Relaxed structures: P42/mnm TiO2(100) on Pnma Ca2Si(100)

3 cells of TiO2(100) on 1 of Ca2Si(100), with [010] along [010]; the film is strained by +4.8% and +1.4% in the plane and −3.7% along its normal. The learned potential PET-MAD placed the film on the substrate, for up to three pairs of terminations. DFT then relaxed up to 6 Å on each side of the interface, with the rest of the substrate held and the rest of the film rigid, and the same atoms of each slab alone.

The interface (24 Ca, 48 O, 12 Si and 24 Ti atoms), relaxed in r2SCAN+rVV10:
108
Lattice="4.809 0 0 0 8.9982 0 0 0 56" pbc="T T F"
Ca 1.2 7.293 7.433
Ca 1.195 3.648 7.906
Si 3.605 5.552 8.549
Si 1.201 0.95 8.964
Ca 3.607 8.471 9.602
Ca 3.609 2.896 10.488
Ca 1.206 6.114 10.85
Ca 1.202 0.677 11.928
Si 1.202 3.563 12.635
Si 3.607 8.062 12.588
Ca 3.607 5.175 13.337
Ca 3.607 1.607 14.363
Ca 1.202 7.391 14.654
Ca 1.202 3.823 15.681
Si 1.202 0.936 16.43
Si 3.607 5.436 16.383
Ca 3.607 8.322 17.132
Ca 3.607 2.892 18.158
Ca 1.202 6.106 18.449
Ca 1.202 0.676 19.476
Si 1.202 3.563 20.225
Si 3.607 8.062 20.177
Ca 3.607 5.175 20.927
Ca 3.607 1.607 21.953
Ca 1.202 7.391 22.244
Ca 1.202 3.823 23.27
Si 1.2 0.947 23.899
Si 3.607 5.436 23.972
Ca 3.606 8.325 24.6
Ca 3.624 3.003 25.855
Ca 1.214 6.068 26.25
Ca 1.198 0.567 26.974
Si 3.592 7.923 27.483
Si 1.236 3.458 27.86
Ca 3.652 5.328 29.105
Ca 3.598 1.835 29.359
O 4.162 0.504 31.096
O 4.1 3.399 31.082
O 4.14 6.341 31.065
Ti 4.559 7.91 32.123
Ti 4.596 4.882 32.232
Ti 4.641 1.913 32.327
O 0.879 6.429 32.943
O 0.885 0.383 32.969
O 0.915 3.42 32.951
O 3.205 7.912 33.313
O 3.203 1.914 33.399
O 3.203 4.903 33.375
Ti 2.225 6.417 34.344
Ti 2.233 0.398 34.382
Ti 2.241 3.42 34.414
O 1.366 1.908 35.217
O 1.375 4.917 35.222
O 1.397 7.907 35.233
O 3.786 0.408 35.597
O 3.781 3.411 35.604
O 3.788 6.414 35.593
Ti 4.634 1.907 36.558
Ti 4.634 4.907 36.558
Ti 4.634 7.906 36.558
O 0.712 0.411 37.467
O 0.712 3.411 37.467
O 0.712 6.41 37.467
O 3.114 1.915 37.857
O 3.114 4.915 37.857
O 3.114 7.914 37.857
Ti 2.229 0.409 38.766
Ti 2.229 3.409 38.766
Ti 2.229 6.408 38.766
O 1.344 1.906 39.677
O 1.344 4.906 39.677
O 1.344 7.905 39.677
O 3.751 0.404 40.064
O 3.751 3.403 40.064
O 3.751 6.403 40.064
Ti 4.634 1.907 40.976
Ti 4.634 4.907 40.976
Ti 4.634 7.906 40.976
O 0.712 0.411 41.885
O 0.712 3.411 41.885
O 0.712 6.41 41.885
O 3.114 1.915 42.275
O 3.114 4.915 42.275
O 3.114 7.914 42.275
Ti 2.229 0.409 43.184
Ti 2.229 3.409 43.184
Ti 2.229 6.408 43.184
O 1.414 1.914 44.108
O 1.414 4.913 44.108
O 1.414 7.913 44.108
O 3.811 0.414 44.496
O 3.811 3.413 44.496
O 3.811 6.412 44.496
Ti 4.586 1.914 45.41
Ti 4.586 4.913 45.41
Ti 4.586 7.912 45.41
O 0.8 0.412 46.325
O 0.8 3.411 46.325
O 0.8 6.411 46.325
O 3.331 1.916 46.759
O 3.331 4.916 46.759
O 3.331 7.915 46.759
Ti 2.124 0.407 47.577
Ti 2.124 3.407 47.577
Ti 2.124 6.406 47.577
O 1.685 1.911 48.555
O 1.685 4.911 48.555
O 1.685 7.91 48.555

The strained slab of P42/mnm TiO2(100) alone (48 O and 24 Ti atoms), relaxed in r2SCAN+rVV10:
72
Lattice="4.809 0 0 0 8.9982 0 0 0 30.72" pbc="T T F"
O 4.092 0.417 6.675
O 4.092 3.416 6.675
O 4.092 6.416 6.675
Ti 4.52 1.916 7.655
Ti 4.52 4.915 7.655
Ti 4.52 7.915 7.655
O 0.898 0.418 8.491
O 0.898 3.417 8.491
O 0.898 6.417 8.491
O 3.186 1.917 8.906
O 3.186 4.917 8.906
O 3.186 7.916 8.906
Ti 2.175 0.42 9.825
Ti 2.175 3.42 9.825
Ti 2.175 6.419 9.824
O 1.399 1.918 10.745
O 1.399 4.917 10.745
O 1.399 7.917 10.745
O 3.806 0.418 11.124
O 3.806 3.418 11.124
O 3.806 6.417 11.124
Ti 4.625 1.913 12.049
Ti 4.625 4.913 12.049
Ti 4.625 7.912 12.049
O 0.703 0.418 12.958
O 0.703 3.417 12.958
O 0.703 6.416 12.958
O 3.106 1.921 13.348
O 3.106 4.921 13.348
O 3.106 7.92 13.348
Ti 2.221 0.415 14.257
Ti 2.221 3.415 14.257
Ti 2.221 6.414 14.257
O 1.335 1.912 15.168
O 1.335 4.912 15.168
O 1.335 7.911 15.168
O 3.743 0.41 15.555
O 3.743 3.409 15.555
O 3.743 6.409 15.555
Ti 4.625 1.913 16.467
Ti 4.625 4.913 16.467
Ti 4.625 7.912 16.467
O 0.703 0.418 17.376
O 0.703 3.417 17.376
O 0.703 6.416 17.376
O 3.106 1.921 17.766
O 3.106 4.921 17.766
O 3.106 7.92 17.766
Ti 2.221 0.415 18.675
Ti 2.221 3.415 18.675
Ti 2.221 6.414 18.675
O 1.405 1.92 19.6
O 1.405 4.919 19.6
O 1.405 7.919 19.6
O 3.802 0.42 19.987
O 3.802 3.419 19.987
O 3.802 6.419 19.987
Ti 4.578 1.92 20.901
Ti 4.578 4.919 20.901
Ti 4.578 7.919 20.901
O 0.791 0.418 21.816
O 0.791 3.417 21.816
O 0.791 6.417 21.816
O 3.323 1.923 22.25
O 3.323 4.922 22.25
O 3.323 7.921 22.25
Ti 2.115 0.413 23.068
Ti 2.115 3.413 23.068
Ti 2.115 6.412 23.068
O 1.677 1.918 24.046
O 1.677 4.917 24.046
O 1.677 7.916 24.046
